Relaxed crystal structures

SrAl3B (P4/mmm), relaxed in r2SCAN:
{"group": "P4/mmm", "cell": {"a": 4.16, "c": 10.435}, "sites": [["Sr", "1a", 0, 0, 0], ["Sr", "1d", 0.5, 0.5, 0.5], ["Al", "2g", 0, 0, 0.3704], ["Al", "4i", 0, 0.5, 0.2175], ["B", "2h", 0.5, 0.5, 0.0871]]}

SrAl3B (Cmmm), relaxed in r2SCAN:
{"group": "Cmmm", "cell": {"a": 4.375, "b": 61.773, "c": 4.345}, "sites": [["B", "4g", 0.2943, 0, 0], ["B", "4k", 0, 0, 0.2951], ["B", "4i", 0, 0.0201, 0], ["Sr", "4j", 0, 0.4679, 0.5], ["Sr", "4i", 0, 0.1255, 0], ["Sr", "4j", 0, 0.2832, 0.5], ["Al", "4i", 0, 0.055, 0], ["Al", "4i", 0, 0.4205, 0], ["Al", "4j", 0, 0.0797, 0.5], ["Al", "4j", 0, 0.3955, 0.5], ["Al", "4j", 0, 0.3531, 0.5], ["Al", "4i", 0, 0.3282, 0], ["Al", "4j", 0, 0.1716, 0.5], ["Al", "4i", 0, 0.197, 0], ["Al", "4i", 0, 0.2397, 0]]}

SrAl3B (P-1), relaxed in r2SCAN:
{"group": "P-1", "cell": {"a": 4.502, "b": 4.503, "c": 19.958, "alpha": 86.69, "beta": 86.61, "gamma": 87.29}, "sites": [["Sr", "2i", 0.1743, 0.4225, 0.3043], ["Sr", "2i", 0.2249, 0.9752, 0.0999], ["Al", "2i", 0.138, 0.8841, 0.4368], ["Al", "2i", 0.2582, 0.5082, 0.9669], ["Al", "2i", 0.2921, 0.5415, 0.833], ["Al", "2i", 0.3058, 0.0569, 0.7698], ["Al", "2i", 0.3407, 0.0915, 0.6382], ["Al", "2i", 0.3534, 0.6061, 0.5632], ["B", "2i", 0.1306, 0.3809, 0.4779], ["B", "2i", 0.3696, 0.1214, 0.5184]]}

SrAl3B (Amm2), relaxed in r2SCAN:
{"group": "Amm2", "cell": {"a": 4.34, "b": 4.379, "c": 61.744}, "sites": [["B", "4c", 0.295, 0, 0], ["B", "4d", 0, 0.2938, 0], ["B", "2a", 0, 0, 0.0203], ["B", "2a", 0, 0, 0.9799], ["Sr", "2b", 0.5, 0, 0.5315], ["Sr", "2b", 0.5, 0, 0.4681], ["Sr", "2b", 0.5, 0, 0.0992], ["Sr", "2a", 0, 0, 0.6905], ["Sr", "2b", 0.5, 0, 0.2823], ["Sr", "2a", 0, 0, 0.8744], ["Al", "2a", 0, 0, 0.0555], ["Al", "2a", 0, 0, 0.5763], ["Al", "2a", 0, 0, 0.6191], ["Al", "2a", 0, 0, 0.1442], ["Al", "2b", 0.5, 0, 0.6445], ["Al", "2b", 0.5, 0, 0.1692], ["Al", "2b", 0.5, 0, 0.2117], ["Al", "2a", 0, 0, 0.2365], ["Al", "2b", 0.5, 0, 0.7363], ["Al", "2a", 0, 0, 0.7611], ["Al", "2a", 0, 0, 0.8035], ["Al", "2a", 0, 0, 0.3281], ["Al", "2b", 0.5, 0, 0.8284], ["Al", "2b", 0.5, 0, 0.353], ["Al", "2b", 0.5, 0, 0.3954], ["Al", "2a", 0, 0, 0.4204], ["Al", "2b", 0.5, 0, 0.9202], ["Al", "2a", 0, 0, 0.9449]]}

SrAl3B (Pmmm), relaxed in r2SCAN:
{"group": "Pmmm", "cell": {"a": 4.382, "b": 4.34, "c": 61.815}, "sites": [["Sr", "1f", 0.5, 0.5, 0], ["Sr", "2t", 0.5, 0.5, 0.0652], ["Sr", "2q", 0, 0, 0.1594], ["Sr", "2t", 0.5, 0.5, 0.2508], ["Sr", "2r", 0, 0.5, 0.317], ["Sr", "2s", 0.5, 0, 0.4082], ["Sr", "1g", 0, 0.5, 0.5], ["B", "2q", 0, 0, 0.0137], ["B", "4w", 0.2937, 0, 0.0338], ["B", "4u", 0, 0.2948, 0.0338], ["B", "2q", 0, 0, 0.0539], ["Al", "2q", 0, 0, 0.0887], ["Al", "2s", 0.5, 0, 0.1132], ["Al", "2r", 0, 0.5, 0.1136], ["Al", "2t", 0.5, 0.5, 0.1384], ["Al", "2t", 0.5, 0.5, 0.1807], ["Al", "2s", 0.5, 0, 0.2058], ["Al", "2r", 0, 0.5, 0.2054], ["Al", "2q", 0, 0, 0.2309], ["Al", "2q", 0, 0, 0.2736], ["Al", "2s", 0.5, 0, 0.2942], ["Al", "2s", 0.5, 0, 0.3368], ["Al", "2q", 0, 0, 0.362], ["Al", "2t", 0.5, 0.5, 0.3623], ["Al", "2r", 0, 0.5, 0.3869], ["Al", "2r", 0, 0.5, 0.4294], ["Al", "2q", 0, 0, 0.4543], ["Al", "2t", 0.5, 0.5, 0.454], ["Al", "2s", 0.5, 0, 0.4788]]}

SrAl3B (P4mm), relaxed in r2SCAN:
{"group": "P4mm", "cell": {"a": 4.354, "c": 61.798}, "sites": [["Sr", "1b", 0.5, 0.5, 0], ["Sr", "1b", 0.5, 0.5, 0.0652], ["Sr", "1a", 0, 0, 0.1594], ["Sr", "1b", 0.5, 0.5, 0.2514], ["Sr", "1a", 0, 0, 0.3432], ["Sr", "1b", 0.5, 0.5, 0.4351], ["Sr", "1a", 0, 0, 0.5235], ["Sr", "1b", 0.5, 0.5, 0.5685], ["Sr", "1a", 0, 0, 0.6569], ["Sr", "1b", 0.5, 0.5, 0.7486], ["Sr", "1a", 0, 0, 0.8407], ["Sr", "1b", 0.5, 0.5, 0.9348], ["B", "1a", 0, 0, 0.0137], ["B", "4e", 0.2945, 0, 0.0338], ["B", "1a", 0, 0, 0.0539], ["B", "1a", 0, 0, 0.9863], ["B", "4e", 0.2945, 0, 0.9662], ["B", "1a", 0, 0, 0.9461], ["Al", "1a", 0, 0, 0.0888], ["Al", "2c", 0.5, 0, 0.1134], ["Al", "1b", 0.5, 0.5, 0.1383], ["Al", "1b", 0.5, 0.5, 0.1807], ["Al", "2c", 0.5, 0, 0.2054], ["Al", "1a", 0, 0, 0.2301], ["Al", "1a", 0, 0, 0.2726], ["Al", "2c", 0.5, 0, 0.2973], ["Al", "1b", 0.5, 0.5, 0.322], ["Al", "1b", 0.5, 0.5, 0.3644], ["Al", "2c", 0.5, 0, 0.3891], ["Al", "1a", 0, 0, 0.4138], ["Al", "1a", 0, 0, 0.4564], ["Al", "2c", 0.5, 0, 0.4811], ["Al", "1b", 0.5, 0.5, 0.5074], ["Al", "1a", 0, 0, 0.5846], ["Al", "2c", 0.5, 0, 0.6109], ["Al", "1b", 0.5, 0.5, 0.6356], ["Al", "1b", 0.5, 0.5, 0.6781], ["Al", "2c", 0.5, 0, 0.7028], ["Al", "1a", 0, 0, 0.7276], ["Al", "1a", 0, 0, 0.7699], ["Al", "2c", 0.5, 0, 0.7946], ["Al", "1b", 0.5, 0.5, 0.8194], ["Al", "1b", 0.5, 0.5, 0.8617], ["Al", "2c", 0.5, 0, 0.8866], ["Al", "1a", 0, 0, 0.9113]]}

Sr3Al8 (I4/mmm), relaxed in r2SCAN:
{"group": "I4/mmm", "cell": {"a": 4.454, "c": 27.039}, "sites": [["Sr", "2a", 0, 0, 0], ["Sr", "4e", 0, 0, 0.3013], ["Al", "4e", 0, 0, 0.4515], ["Al", "8g", 0, 0.5, 0.1037], ["Al", "4e", 0, 0, 0.1632]]}
